Relaxed structures: amorphous Sb22Sn15Ge13Se50

A learned potential made each cell by melting and quenching, and DFT then relaxed it at 0 K.

A cell of the glass, with its volume free (13 Ge, 22 Sb, 50 Se and 15 Sn atoms), relaxed in r2SCAN+rVV10:
100
Lattice="14.2695 0 0 0 14.2695 0 0 0 14.2695" pbc="T T T"
Sn 3.478 5.506 0.176
Se 11.227 12.723 0.186
Se 11.934 6.586 0.282
Sb 0.421 1.612 0.649
Se 4.78 13.033 0.582
Se 1.415 11.558 0.709
Sn 13.196 10.134 0.762
Se 8.092 0.478 1.042
Sb 5.119 9.099 0.999
Se 9.544 3.675 1.242
Se 7.92 10.7 1.213
Se 2.834 7.821 1.422
Sb 3.822 1.459 1.581
Se 8.608 7.153 1.746
Ge 6.952 12.81 1.662
Sb 12.146 4.48 1.789
Se 2.961 4.07 2.413
Ge 10.969 7.924 2.403
Ge 3.429 11.642 2.353
Se 6.237 4.449 2.536
Se 11.507 1.041 2.816
Se 14.092 8.435 2.928
Sb 6.236 1.718 3.327
Sn 0.535 4.596 3.322
Sb 6.602 8.57 3.422
Sn 8.743 4.886 3.538
Se 13.695 12.176 3.459
Se 9.957 12.049 3.575
Se 2.706 13.693 3.561
Se 11.37 5.846 3.938
Se 6.267 13.054 3.935
Ge 11.814 13.409 4.2
Se 0.328 2.114 4.366
Sb 5.367 6.113 4.361
Ge 9.762 9.633 4.529
Ge 13.695 10.029 4.565
Se 8.938 2.429 4.913
Sb 11.706 2.46 5.048
Sb 2.925 8.151 5.234
Se 5.016 9.761 5.306
Sn 8.433 13.103 5.635
Se 0.781 5.88 5.722
Se 5.186 2.004 5.824
Sb 3.357 3.944 5.849
Sb 1.709 13.052 5.834
Sb 7.714 6.105 5.953
Se 11.834 9.52 5.986
Se 1.332 10.246 6.02
Se 11.864 0.182 6.365
Se 8.391 10.411 6.461
Sb 1.3 2.154 6.843
Sn 7.466 3.302 7.11
Se 3.85 12.819 7.2
Sb 13.945 4.423 7.575
Se 10.706 6.586 7.555
Sn 6.345 8.656 7.607
Se 3.463 7.769 7.793
Sn 10.926 11.561 7.861
Se 13.631 12.025 8.164
Sb 3.98 5.231 8.387
Se 10.384 3.005 8.633
Se 7.596 0.234 8.928
Se 14.025 8.18 8.878
Ge 11.755 7.784 9.346
Se 5.964 10.906 9.297
Sn 14.038 0.248 9.357
Ge 9.857 5.267 9.376
Sn 2.473 13.142 9.408
Se 7.566 5.655 9.608
Ge 8.279 12.056 9.644
Sb 4.996 1.977 9.661
Sb 1.483 5.176 9.741
Se 10.603 9.778 9.891
Ge 9.281 1.41 10.073
Se 2.312 10.653 10.348
Sb 2.254 2.484 10.42
Sb 13.959 10.383 10.372
Se 10.871 13.92 10.461
Se 4.451 14.014 10.948
Se 11.308 6.142 11.042
Se 13.304 3.057 11.457
Sn 6.372 4.048 11.481
Se 4.501 7.594 11.549
Sb 5.871 10.085 11.811
Se 13.975 13.217 11.833
Se 8.642 2.567 12.057
Se 7.893 8.523 12.146
Se 7.938 12.198 12.118
Ge 11.867 14.05 12.695
Ge 1.109 3.12 12.786
Se 14.133 8.773 12.872
Sn 6.615 0.608 12.998
Sn 2.426 9.468 13.231
Se 1.078 5.429 13.397
Sn 9.711 10.521 13.351
Sn 1.842 13.789 13.387
Sb 6.124 6.863 13.452
Sb 12.181 2.233 13.619
Se 4.878 2.665 13.801
Ge 9.432 5.798 14.058

A cell of the glass, with its volume free (13 Ge, 22 Sb, 50 Se and 15 Sn atoms), relaxed in r2SCAN+rVV10:
100
Lattice="14.3309 0 0 0 14.3309 0 0 0 14.3309" pbc="T T T"
Sb 8.143 3.236 0.175
Sn 11.671 4.505 0.311
Sb 10.385 11.794 0.265
Se 8.346 13.475 0.264
Se 9.918 6.849 0.468
Se 2.082 3.513 0.658
Se 12.71 9.654 0.812
Sb 2.356 7.374 1.025
Sb 4.117 11.635 0.97
Sb 12.362 13.706 1.077
Sb 4.295 4.815 1.329
Se 13.473 6.232 1.391
Sb 7.395 9.544 1.371
Sb 5.808 2.284 1.55
Ge 0.558 9.354 1.817
Se 1.527 11.543 1.815
Ge 8.69 5.318 1.855
Sn 1.563 1.029 2.039
Sb 10.63 1.477 2.06
Se 13.278 2.35 2.106
Se 3.939 14.067 2.255
Se 9.535 10.57 2.49
Sn 11.412 8.038 2.586
Se 6.815 6.487 2.728
Sb 0.497 4.41 2.77
Se 3.54 8.516 3.39
Sb 5.572 10.709 3.364
Se 10.384 4.625 3.505
Se 6.901 13.07 3.626
Se 7.284 2.724 3.824
Sb 12.27 12.716 3.792
Ge 3.872 4.763 4.015
Se 14.05 9.248 4.163
Se 10.499 0.336 4.408
Se 2.722 2.738 4.434
Ge 6.356 4.804 4.453
Se 0.168 13.758 4.529
Sn 4.874 0.635 4.706
Sn 1.793 11.491 4.685
Ge 2.942 6.906 5.032
Se 13.721 4.229 5.553
Ge 9.783 5.229 5.735
Sb 8.356 12.51 5.689
Ge 0.728 7.835 5.964
Se 7.551 5.723 6.326
Se 10.956 7.199 6.32
Se 3.392 13.418 6.31
Sn 12.435 1.748 6.419
Se 6.61 10.8 6.738
Se 4.531 7.342 6.815
Se 7.314 0.339 6.892
Se 10.2 3.278 7.11
Sn 1.436 3.051 7.262
Sb 13.183 6.18 7.321
Se 4.699 3.455 7.549
Se 1.619 9.568 7.487
Se 14.145 13.19 8.044
Sn 5.268 12.884 8.129
Sb 7.765 8.841 8.341
Sb 13.642 10.565 8.289
Se 10.797 14.082 8.294
Ge 3.963 5.606 8.351
Se 1.655 5.341 8.732
Se 10.038 10.139 8.666
Ge 8.64 0.504 8.929
Se 13.405 2.665 8.916
Ge 11.634 4.342 8.897
Sb 2.179 12.675 9.628
Sb 5.051 2.049 9.72
Se 8.161 2.63 9.846
Se 13.06 7.843 9.832
Se 9.14 6.606 9.856
Sb 2.24 1.214 10.076
Ge 10.778 8.311 10.095
Sn 12.709 14.296 10.242
Se 5.124 6.215 10.296
Se 7.436 13.471 10.465
Se 6.82 9.771 10.575
Ge 0.13 11.321 10.777
Sb 10.509 3.81 11.354
Sn 9.073 11.293 11.397
Se 12.308 12.03 11.557
Sn 3.03 8.737 11.658
Sb 4.576 4.026 11.846
Se 3.885 12.363 11.786
Sn 0.019 1.826 12.005
Se 10.899 1.304 12.206
Sn 7.952 7.666 12.195
Sn 8.112 1.071 12.297
Se 12.931 4.563 12.274
Se 10.417 8.937 12.339
Ge 3.122 0.166 12.424
Se 7.084 4.568 12.488
Se 0.831 10.027 12.625
Se 1.77 6.557 12.705
Sn 13.54 7.639 12.727
Se 5.061 1.365 13.138
Sb 6.895 11.527 13.637
Se 1.137 14.209 13.756
Se 4.175 8.881 14.2

A cell of the glass, with its volume free (13 Ge, 22 Sb, 50 Se and 15 Sn atoms), relaxed in r2SCAN+rVV10:
100
Lattice="14.2615 0 0 0 14.2615 0 0 0 14.2615" pbc="T T T"
Se 12.469 7.333 0.105
Se 8.539 10.582 0.101
Sb 6.234 12.502 0.083
Sn 8.45 5.812 0.179
Se 6.081 7.431 0.231
Se 10.53 3.639 0.444
Se 2.064 8.669 0.35
Sb 5.748 1.893 0.637
Ge 13.102 13.079 0.719
Sb 1.552 1.651 0.97
Sb 12.839 4.512 1.237
Sb 10.647 10.995 1.522
Sb 10.816 13.918 1.829
Se 7.304 14.226 1.756
Sn 14.132 8.451 2.007
Sn 7.314 9.027 2.038
Se 4.885 11.211 1.968
Se 7.119 3.906 2.158
Se 13.62 2.061 2.317
Se 0.235 11.859 2.273
Se 1.232 5.975 2.366
Se 9.428 7.205 2.389
Sb 3.866 6.184 2.528
Se 2.537 0.337 3.015
Ge 4.362 1.915 3.02
Sn 9.328 2.689 3.114
Sn 7.289 6.244 3.763
Se 12.382 5.34 4.113
Se 2.244 9.714 4.063
Se 8.539 11.72 4.094
Sn 5.994 12.29 4.061
Ge 4.009 4.099 4.21
Se 11.699 13.822 4.298
Ge 13.293 11.944 4.377
Ge 5.635 0.593 4.681
Ge 0.396 5.928 4.694
Sb 4.215 8.169 4.688
Sn 0.31 1.524 5.025
Se 7.87 1.294 5.115
Se 9.089 4.726 5.101
Se 1.797 3.89 5.327
Sb 12.005 3.009 5.521
Sb 12.158 9.728 5.498
Se 8.227 8.171 5.794
Se 0.713 12.692 5.846
Ge 9.183 13.351 5.945
Se 5.44 10.999 6.341
Sb 5.266 5.043 6.447
Sn 2.147 10.417 6.684
Ge 8.028 10.508 6.651
Se 4.654 0.48 6.843
Sn 10.438 6.797 6.866
Se 3.242 7.592 7.057
Sb 7.751 3.662 7.161
Sn 0.701 6.671 7.417
Se 13.905 9.26 7.366
Sb 10.965 11.443 7.456
Se 11.716 0.929 7.625
Se 12.504 4.503 7.633
Sn 6.75 13.291 7.757
Sb 3.501 3.191 7.908
Ge 6.836 7.477 7.894
Se 1.312 0.933 8.109
Sb 13.43 13.235 8.309
Se 8.569 5.783 8.642
Sb 10.414 9.037 9.04
Ge 12.462 2.676 9.218
Se 7.859 9.534 9.181
Se 8.588 0.679 9.484
Se 5.682 2.97 9.483
Se 1.9 4.543 9.589
Sb 4.164 10.738 10
Se 1.943 12.176 10.044
Sb 0.699 2.256 10.214
Se 5.812 12.743 10.166
Se 1.988 8.45 10.512
Se 12.649 6.968 10.618
Se 10.792 3.308 10.703
Se 5.323 6.637 10.719
Sb 9.936 13.071 10.831
Se 12.459 13.738 10.857
Sb 0.445 10.423 11.292
Sn 4.155 1.05 11.435
Ge 5.64 4.428 11.425
Sn 7.216 1.25 11.726
Ge 11.145 8.701 11.749
Se 9.251 7.108 11.959
Se 7.811 3.807 12.145
Sn 6.91 8.451 12.117
Ge 13.786 6.39 12.599
Sb 2.184 6.907 12.58
Se 4.419 10.401 12.599
Sn 11.753 1.972 12.806
Se 3.984 3.486 12.856
Se 9.297 0.084 13.019
Se 14.036 3.998 13.053
Sb 2.084 11.103 13.615
Se 12.082 11.409 13.594
Se 0.436 14.179 13.582
Se 4.052 14.178 13.953

A cell of the glass, with its volume free (13 Ge, 22 Sb, 50 Se and 15 Sn atoms), relaxed in r2SCAN+rVV10:
100
Lattice="14.2081 0 0 0 14.2081 0 0 0 14.2081" pbc="T T T"
Se 5.451 1.253 0.092
Sn 11.511 6.804 0.35
Se 3.845 9.003 0.492
Sn 4.498 11.625 0.993
Sn 6.495 3.717 1.088
Se 14.161 9.566 1.233
Se 12.275 0.583 1.371
Sb 2.167 4.312 1.357
Se 8.874 6.354 1.592
Ge 8.437 8.738 1.667
Se 7.643 12.697 1.862
Ge 2.127 9.185 2.119
Sn 0.368 12.431 2.142
Se 10.493 9.714 2.231
Sb 4.309 0.605 2.39
Se 8.507 2.649 2.661
Se 12.336 5.933 2.82
Sn 11.733 2.848 2.918
Se 4.112 3.189 2.895
Se 6.577 9.187 3.022
Se 0.262 2.921 3.177
Sb 10.893 13.335 3.164
Se 2.552 11.204 3.313
Se 2.155 7.252 3.502
Ge 10.085 6.26 3.741
Sb 6.748 14.173 3.939
Sb 1.428 0.64 4.2
Se 12.782 11.862 4.152
Sn 13.708 8.146 4.351
Sb 6.411 5.712 4.545
Sb 10.476 8.741 4.772
Sb 8.83 4.089 4.878
Se 11.194 1.015 4.991
Se 5.535 12.168 5.019
Sb 7.804 10.04 5.175
Sn 3.605 8.92 5.444
Sn 1.447 3.245 5.703
Se 5.216 1.931 5.986
Sb 13.457 14.181 6.035
Se 1.054 9.808 6.306
Sb 4.544 4.501 6.434
Se 13.889 6.224 6.452
Sb 6.575 7.8 6.514
Se 2.206 13.397 6.649
Se 9.686 12.394 7.104
Se 13.494 2.391 7.231
Ge 11.533 5.453 7.366
Ge 3.696 0.831 7.481
Se 3.374 7.304 7.609
Se 10.427 7.746 7.625
Ge 1.066 7.85 7.639
Sb 4.24 11.373 7.679
Sb 8.193 0.18 7.822
Se 10.134 1.875 8.118
Se 12.42 10.676 8.06
Se 8.411 4.947 8.211
Ge 11.738 13.04 8.28
Se 6.619 10.567 8.632
Ge 6.101 4.563 8.682
Se 2.886 2.643 8.773
Ge 8.163 7.36 8.808
Se 5.063 13.593 8.814
Se 6.291 2.352 9.528
Ge 0.262 10.821 9.505
Sn 0.395 2.221 9.706
Se 12.403 5.181 9.718
Se 0.299 8.224 9.831
Sn 11.55 8.763 9.937
Sn 8.797 2.679 10.243
Se 0.798 13.828 10.179
Sb 3.128 10.613 10.334
Se 5.639 6.068 10.506
Se 9.308 10.401 10.579
Se 8.237 14.137 10.561
Se 2.075 5.216 10.71
Sn 10.63 12.944 10.849
Sb 5.857 9.803 10.962
Ge 10.575 4.583 11.18
Sb 3.454 13.295 11.353
Se 9.458 6.656 11.519
Se 11.822 1.153 11.653
Se 13.231 11.059 11.761
Sb 3.831 3.641 11.952
Sb 14.206 4.177 12.213
Ge 7.239 5.885 12.546
Ge 2.421 7.026 12.521
Se 5.787 12.053 12.512
Se 7.69 3.455 12.737
Sn 13.867 13.71 12.678
Sn 1.323 9.907 12.945
Sb 10.21 9.879 12.948
Se 10.276 12.441 13.534
Sb 1.733 2.251 13.573
Se 11.442 4.145 13.559
Se 7.784 9.316 13.701
Se 2.253 12.445 13.699
Sn 10.318 1.558 13.85
Se 0.37 6.317 13.809
Sb 7.644 13.828 13.756
Se 4.094 5.474 13.874

A cell of the glass, with its volume free (13 Ge, 22 Sb, 50 Se and 15 Sn atoms), relaxed in r2SCAN+rVV10:
100
Lattice="14.3146 0 0 0 14.3146 0 0 0 14.3146" pbc="T T T"
Se 5.016 2.895 0.196
Se 6.856 8.545 0.538
Sn 2.375 13.073 0.521
Se 12.149 7.595 0.616
Sb 9.409 9.362 0.646
Sb 1.528 5.196 0.742
Se 8.209 5.087 0.782
Sn 5.433 5.611 0.907
Ge 5.12 10.507 0.85
Sn 12.439 11.603 1.063
Se 1.366 1.186 1.285
Sn 0.515 8.433 1.315
Se 3.461 8.675 1.291
Sn 8.03 2.416 1.504
Se 13.583 4.252 1.535
Se 9.034 11.829 1.457
Sb 10.945 6.277 2.536
Se 12.518 13.933 2.463
Se 0.314 10.903 2.557
Se 4.887 14.094 2.76
Se 10.313 2.782 3.044
Se 9.568 8.465 3.103
Sn 0.138 2.603 3.449
Se 2.803 3.34 3.419
Sb 10.225 0.254 3.571
Se 6.492 3.34 3.564
Ge 3.368 9.427 3.675
Sn 6.798 10.933 3.846
Sb 3.844 5.721 3.919
Se 5.739 8.422 4.036
Sb 2.6 13.747 4.126
Sb 1.541 7.394 4.194
Ge 5.529 1.369 4.443
Se 12.546 6.728 4.533
Se 11.364 11.287 4.855
Ge 13.907 10.493 4.977
Sb 8.875 4.858 5.325
Sb 4.48 11.956 5.429
Se 7.222 0.269 5.74
Se 11.432 0.848 5.778
Sb 3.25 1.826 5.796
Se 0.16 12.803 5.857
Sb 11.711 4.743 6.008
Sn 10.294 9.195 6.323
Se 0.599 4.587 6.368
Se 7.806 10.45 6.353
Ge 12.166 12.971 6.418
Se 4.334 5.752 6.477
Sn 5.857 8.296 6.758
Se 3.526 10.038 6.929
Sb 1.815 6.842 6.992
Sb 8.723 2.538 7.161
Se 8.208 6.714 7.159
Ge 5.875 13.202 7.36
Se 13.497 8.204 7.595
Se 6.321 3.308 7.858
Se 4.027 0.295 8.137
Se 13.735 1.455 8.239
Sb 11.456 6.386 8.383
Sb 0.843 3.557 8.718
Ge 11.145 12.574 8.695
Se 10.52 10.253 8.832
Se 9.091 13.765 8.757
Sn 7.671 11.496 9.01
Se 9.718 4.205 9.117
Se 0.584 11.433 9.062
Sb 7.355 5.603 9.441
Se 5.964 8.219 9.448
Ge 5.711 1.547 9.596
Sn 3.166 10.86 9.552
Ge 14.225 9.228 9.656
Se 13.207 5.036 9.872
Se 2.147 8.299 10.068
Sb 0.37 0.178 10.376
Sn 11.635 2.593 10.592
Se 4.009 3.099 10.555
Sb 12.454 12.745 11.021
Se 9.022 6.81 11.667
Se 7.63 3.043 11.757
Sb 12.664 9.36 11.822
Sb 5.367 12.907 11.789
Se 14.084 2.19 11.982
Se 8.66 10.738 11.997
Sn 6.719 8.763 12.088
Ge 5.42 3.757 12.322
Sn 12.407 6.413 12.422
Sb 10.585 0.117 12.472
Se 3.256 14.233 12.529
Se 0.855 5.977 12.598
Se 5.021 6.072 12.568
Ge 2.349 8.056 12.568
Se 4.506 10.554 12.717
Ge 8.923 4.748 12.829
Se 11.023 3.707 13.087
Se 0.572 9.822 13.12
Ge 8.821 12.605 13.468
Sn 2.353 2.683 13.573
Se 14.151 12.993 13.657
Se 6.737 13.765 13.783
Sb 12.886 0.93 14.302

A cell of the glass, with its volume free (13 Ge, 22 Sb, 50 Se and 15 Sn atoms), relaxed in r2SCAN+rVV10:
100
Lattice="14.2846 0 0 0 14.2846 0 0 0 14.2846" pbc="T T T"
Se 10.243 5.121 0.169
Sb 13.257 4.983 0.282
Sn 7.018 9.344 0.391
Se 13.068 12.137 0.716
Se 1.7 5.342 0.762
Sb 10.316 7.697 0.948
Sb 13.269 7.763 1.102
Se 3.384 2.107 1.427
Sn 6.859 6.163 1.452
Sb 12.15 0.278 1.681
Se 7.002 1.789 2.113
Sb 3.087 13.699 2.101
Se 14.27 1.866 2.199
Sb 7.036 13.444 2.322
Se 9.526 10.495 2.379
Se 2.132 10.832 2.379
Se 5.734 10.252 2.628
Sn 9.08 4.6 2.683
Ge 14.131 11.464 2.699
Se 4.712 5.524 3.061
Se 13.085 5.438 3.209
Se 10.331 2.4 3.314
Sb 1.372 4.978 3.322
Sb 10.312 7.008 3.836
Se 13.022 9.691 3.846
Ge 1.368 0.644 3.882
Ge 7.771 9.928 3.862
Sn 9.555 12.803 3.927
Se 1.802 7.532 4.009
Sb 4.947 12.917 4.265
Se 13.939 13.173 4.359
Sb 4.406 7.742 4.552
Se 7.827 7.651 4.576
Sn 12.478 3.187 4.753
Sb 7.662 1.338 5.031
Se 3.77 2.682 5.079
Ge 5.289 4.444 5.188
Se 7.603 4.026 5.492
Se 7.952 11.401 5.681
Sb 1.764 11.543 6.031
Ge 13.688 10.19 6.101
Sb 5.067 0.765 6.338
Se 10.841 4.535 6.505
Se 0.466 4.357 6.7
Se 4.64 6.184 6.669
Se 11.573 11.343 6.702
Sn 1.491 6.864 6.819
Sb 12.658 0.877 6.878
Se 9.336 0.67 7.01
Se 3.302 9.565 6.95
Se 1.009 0.877 7.105
Se 13.417 8.161 7.218
Sn 10.226 9.096 7.953
Sb 12.734 5.026 8.237
Ge 1.466 13.096 8.217
Sn 8.994 3.1 8.284
Ge 12.074 13.026 8.362
Se 5.375 12.583 8.68
Sb 4.057 2.13 9.102
Ge 12.623 2.454 9.079
Ge 3.168 9.035 9.289
Se 8.627 10.861 9.352
Ge 3.512 13.778 9.481
Ge 8.466 7.004 9.64
Se 13.974 12.296 9.633
Se 6.706 5.226 9.674
Se 2.075 6.97 9.735
Se 5.537 8.8 9.663
Sn 9.72 13.584 9.685
Se 6.573 1.943 9.796
Se 11.878 9.273 10.112
Se 10.338 5.479 10.237
Se 10.597 1.918 10.309
Se 0.183 2.09 10.52
Se 2.382 10.722 10.675
Sb 7 13.894 10.874
Sb 5.35 6.757 11.416
Sn 5.084 10.89 11.516
Sb 9.721 10.262 11.641
Ge 13.311 0.229 11.683
Se 3.55 2.295 11.804
Se 13.75 5.487 11.815
Sn 11.56 7.248 11.889
Se 10.987 12.536 11.947
Ge 3.266 14.159 11.996
Se 7.827 7.386 12.147
Sn 8.229 4.47 12.176
Sb 1.464 7.082 12.403
Se 8.221 1.135 12.794
Se 14.187 9.04 13.125
Se 1.091 13.891 13.067
Se 7.644 11.587 13.157
Se 4.441 8.969 13.538
Se 11.872 1.43 13.73
Se 5.822 4.647 13.814
Sn 1.283 2.343 13.945
Sn 2.284 10.821 13.867
Sb 4.777 13.038 14.005
Sb 5.593 1.802 14.146
Sn 9.533 13.519 14.094
